Relaxed structures: Fm-3m Pt(111) on P6/mmm TaB2(0001)

9 cells of Pt(111) on 7 of TaB2(0001), with [1-10] along [5-4-10]; the film is strained by −2.3% and −2.3% in the plane and +3.3% along its normal. The learned potential PET-MAD placed the film on the substrate, for up to three pairs of terminations. DFT then relaxed up to 6 Å on each side of the interface, with the rest of the substrate held and the rest of the film rigid, and the same atoms of each slab alone.

The interface (B56Pt54Ta28), relaxed in r2SCAN+rVV10:
138
Lattice="-1.541 8.0072 0 -6.1639 -5.3381 0 0 0 40.32" pbc="T T F"
B -6.162 -3.561 7.401
B -6.163 -1.782 7.401
B -3.081 -1.782 7.401
B -4.621 -0.891 7.401
B -1.539 -0.892 7.401
B -4.622 0.887 7.401
B -1.54 0.887 7.401
B -6.162 1.777 7.401
B -3.08 1.778 7.401
B -6.163 3.556 7.401
B -3.081 3.556 7.401
B -4.621 4.447 7.401
B -1.539 4.447 7.401
B -1.54 6.225 7.401
Ta -4.623 -2.671 9.03
Ta -6.164 -0.002 9.03
Ta -3.082 -0.002 9.03
Ta -4.623 2.667 9.03
Ta -1.541 2.667 9.03
Ta -3.082 5.336 9.03
Ta -1.541 8.005 9.03
B -6.164 -3.559 10.666
B -6.165 -1.779 10.666
B -3.083 -1.78 10.666
B -4.623 -0.89 10.666
B -1.541 -0.89 10.666
B -4.624 0.89 10.666
B -1.542 0.89 10.666
B -6.164 1.779 10.666
B -3.082 1.779 10.666
B -6.165 3.559 10.666
B -3.083 3.559 10.666
B -4.623 4.448 10.666
B -1.541 4.448 10.666
B -1.542 6.228 10.666
Ta -4.623 -2.669 12.307
Ta -6.164 0 12.307
Ta -3.082 0 12.307
Ta 0 0 12.307
Ta -4.623 2.669 12.307
Ta -1.541 2.669 12.307
Ta -3.082 5.338 12.307
B -6.164 -3.559 13.962
B -6.164 -1.779 13.962
B -3.082 -1.779 13.962
B -4.623 -0.89 13.962
B -1.541 -0.89 13.962
B -4.623 0.89 13.962
B -1.541 0.89 13.962
B -6.164 1.779 13.962
B -3.082 1.779 13.962
B -6.164 3.559 13.962
B -3.082 3.559 13.962
B -4.623 4.448 13.962
B -1.541 4.448 13.962
B -1.541 6.228 13.962
Ta -4.621 -2.668 15.613
Ta -6.164 0.001 15.609
Ta -3.079 0.001 15.59
Ta -0.003 0.004 15.611
Ta -4.621 2.665 15.61
Ta -1.544 2.667 15.612
Ta -3.085 5.345 15.606
B -6.163 3.56 17.249
B -1.541 4.45 17.249
B -6.168 -3.551 17.277
B -6.163 -1.786 17.277
B -3.084 -1.77 17.28
B -4.621 -0.885 17.273
B -1.547 -0.885 17.296
B -4.616 0.889 17.281
B -1.548 0.887 17.297
B -6.17 1.773 17.281
B -3.08 1.77 17.286
B -3.092 3.563 17.272
B -4.609 4.452 17.279
B -1.539 6.242 17.286
Ta -4.592 -2.694 18.839
Ta -6.164 -0.041 18.84
Ta -4.658 2.66 18.839
Ta -3.032 5.351 18.843
Ta -6.147 -5.282 18.861
Ta -3.1 -0.013 18.875
Ta -1.589 2.709 18.854
Pt -6.069 3.658 20.999
Pt -1.499 4.556 20.992
Pt -5.123 -1.553 21.075
Pt -5.53 1.083 21.081
Pt -0.866 1.807 21.117
Pt -3.421 2.774 21.093
Pt -4.163 5.479 21.111
Pt -2.037 7.144 21.163
Pt -2.995 0.135 21.376
Pt -6.078 -4.691 23.52
Pt -4.062 -2.897 23.502
Pt -6.607 -2.005 23.467
Pt -7.109 0.656 23.482
Pt -5.053 2.464 23.498
Pt -3.012 4.235 23.473
Pt -1.985 -1.136 23.598
Pt -4.569 -0.217 23.582
Pt -2.475 1.582 23.599
Pt -5.595 -3.246 25.866
Pt -3.544 -1.468 25.898
Pt -6.106 -0.576 25.866
Pt -1.475 0.317 25.9
Pt -4.049 1.219 25.897
Pt -6.609 2.094 25.869
Pt -1.989 3.002 25.879
Pt -4.562 3.885 25.872
Pt -2.502 5.654 25.875
Pt -5.063 -1.735 28.207
Pt -3.009 0.045 28.207
Pt -5.577 0.934 28.207
Pt -0.954 1.824 28.207
Pt -3.522 2.714 28.207
Pt -6.091 3.603 28.207
Pt -1.468 4.493 28.207
Pt -4.036 5.383 28.207
Pt -1.981 7.162 28.207
Pt -6.09 -4.701 30.538
Pt -4.035 -2.922 30.538
Pt -6.604 -2.032 30.538
Pt -1.981 -1.142 30.538
Pt -4.549 -0.253 30.538
Pt -7.117 0.637 30.538
Pt -2.494 1.527 30.538
Pt -5.063 2.416 30.538
Pt -3.008 4.196 30.538
Pt -5.577 -3.216 32.909
Pt -3.522 -1.436 32.909
Pt -6.09 -0.547 32.909
Pt -1.467 0.343 32.909
Pt -4.035 1.233 32.909
Pt -6.604 2.123 32.909
Pt -1.981 3.012 32.909
Pt -4.549 3.902 32.909
Pt -2.495 5.681 32.909

The strained slab of Fm-3m Pt(111) alone (Pt54), relaxed in r2SCAN+rVV10:
54
Lattice="-1.541 8.0072 0 -6.1639 -5.3381 0 0 0 25.6" pbc="T T F"
Pt -5.319 -2.436 6.931
Pt -3.264 -0.656 6.931
Pt -5.832 0.234 6.931
Pt -1.209 1.123 6.931
Pt -3.778 2.013 6.931
Pt -6.346 2.902 6.931
Pt -1.723 3.792 6.931
Pt -4.291 4.682 6.931
Pt -2.237 6.461 6.931
Pt -4.201 -3.361 9.3
Pt -2.146 -1.582 9.3
Pt -4.715 -0.692 9.3
Pt -0.092 0.198 9.3
Pt -2.66 1.087 9.3
Pt -5.228 1.977 9.3
Pt -0.605 2.867 9.3
Pt -3.174 3.756 9.3
Pt -1.119 5.536 9.3
Pt -5.631 -3.337 11.635
Pt -3.577 -1.558 11.635
Pt -6.145 -0.668 11.635
Pt -1.522 0.222 11.635
Pt -4.09 1.111 11.635
Pt -6.659 2.001 11.635
Pt -2.036 2.89 11.635
Pt -4.604 3.78 11.635
Pt -2.549 5.56 11.635
Pt -5.056 -1.677 13.961
Pt -3.001 0.102 13.961
Pt -5.57 0.992 13.961
Pt -0.947 1.881 13.961
Pt -3.515 2.771 13.961
Pt -6.083 3.661 13.961
Pt -1.46 4.55 13.961
Pt -4.029 5.44 13.961
Pt -1.974 7.219 13.961
Pt -6.083 -4.644 16.291
Pt -4.028 -2.864 16.291
Pt -6.596 -1.975 16.291
Pt -1.973 -1.085 16.291
Pt -4.542 -0.195 16.291
Pt -7.11 0.694 16.291
Pt -2.487 1.584 16.291
Pt -5.055 2.474 16.291
Pt -3.001 4.253 16.291
Pt -5.569 -3.158 18.663
Pt -3.514 -1.379 18.663
Pt -6.083 -0.489 18.663
Pt -1.46 0.401 18.663
Pt -4.028 1.29 18.663
Pt -6.596 2.18 18.663
Pt -1.973 3.07 18.663
Pt -4.542 3.959 18.663
Pt -2.487 5.739 18.663
